Relaxed structures from a DFT study of the gas-phase protolysis MoF6 + (CH3)2NNH2 → Mo(CH3N(CH3)NH)F5 + HF

They can include metastable forms and fragments. Learned potentials proposed many of the starting structures.

A free molecule (2 C, 5 F, 7 H, 1 Mo and 2 N atoms, singlet), relaxed in ωB97X-D3(BJ):
17
pbc="F F F"
Mo -1.266 0.24 0.942
C 0.369 0.534 -1.689
H -0.167 1.486 -1.712
H 1.379 0.657 -2.108
H -0.189 -0.228 -2.249
N 0.485 0.083 -0.289
C 1.327 -1.119 -0.15
H 0.784 -1.969 -0.585
H 2.272 -0.955 -0.691
H 1.519 -1.32 0.908
N 0.531 1.084 0.647
H 1.185 0.898 1.404
F -0.447 -1.086 1.934
F -1.819 -1.158 -0.217
F -2.925 -0.006 1.7
F -1.125 1.403 2.419
F -1.913 1.456 -0.262

The products' complex (2 C, 6 F, 8 H, 1 Mo and 2 N atoms, singlet), relaxed in ωB97X-D3(BJ):
19
pbc="F F F"
Mo -1.343 0.03 0.614
F -2.992 -0.281 1.365
F -1.057 0.704 2.415
F -1.944 1.58 -0.149
F 1.316 0.225 3.13
F -0.647 -1.573 1.192
F -2.016 -0.927 -0.864
C 0.273 0.855 -1.9
H -0.24 1.797 -1.689
H 1.282 1.053 -2.291
H -0.307 0.26 -2.618
N 0.39 0.082 -0.648
C 1.177 -1.157 -0.803
H 1.381 -1.589 0.182
H 0.589 -1.867 -1.398
H 2.117 -0.915 -1.32
N 0.478 0.812 0.498
H 0.385 0.432 3.098
H 1.157 0.478 1.187

The reactants' complex (2 C, 6 F, 8 H, 1 Mo and 2 N atoms, singlet), relaxed in ωB97X-D3(BJ):
19
pbc="F F F"
Mo -0.732 -0.891 1.373
F -2.258 -1.721 1.977
F 0.898 -1.712 1.01
F -1.194 -1.876 -0.121
F -2.007 0.359 0.894
F -0.244 -1.471 3.051
F 0.042 0.649 2.079
C 0.396 -0.489 -1.67
H 0.994 0.071 -2.403
H -0.614 -0.669 -2.05
H 0.874 -1.451 -1.454
N 0.318 0.31 -0.428
C -0.358 1.592 -0.722
H -1.361 1.393 -1.112
H -0.442 2.179 0.2
H 0.246 2.138 -1.46
N 1.676 0.646 -0.087
H 2.138 -0.23 0.142
H 1.63 1.173 0.78
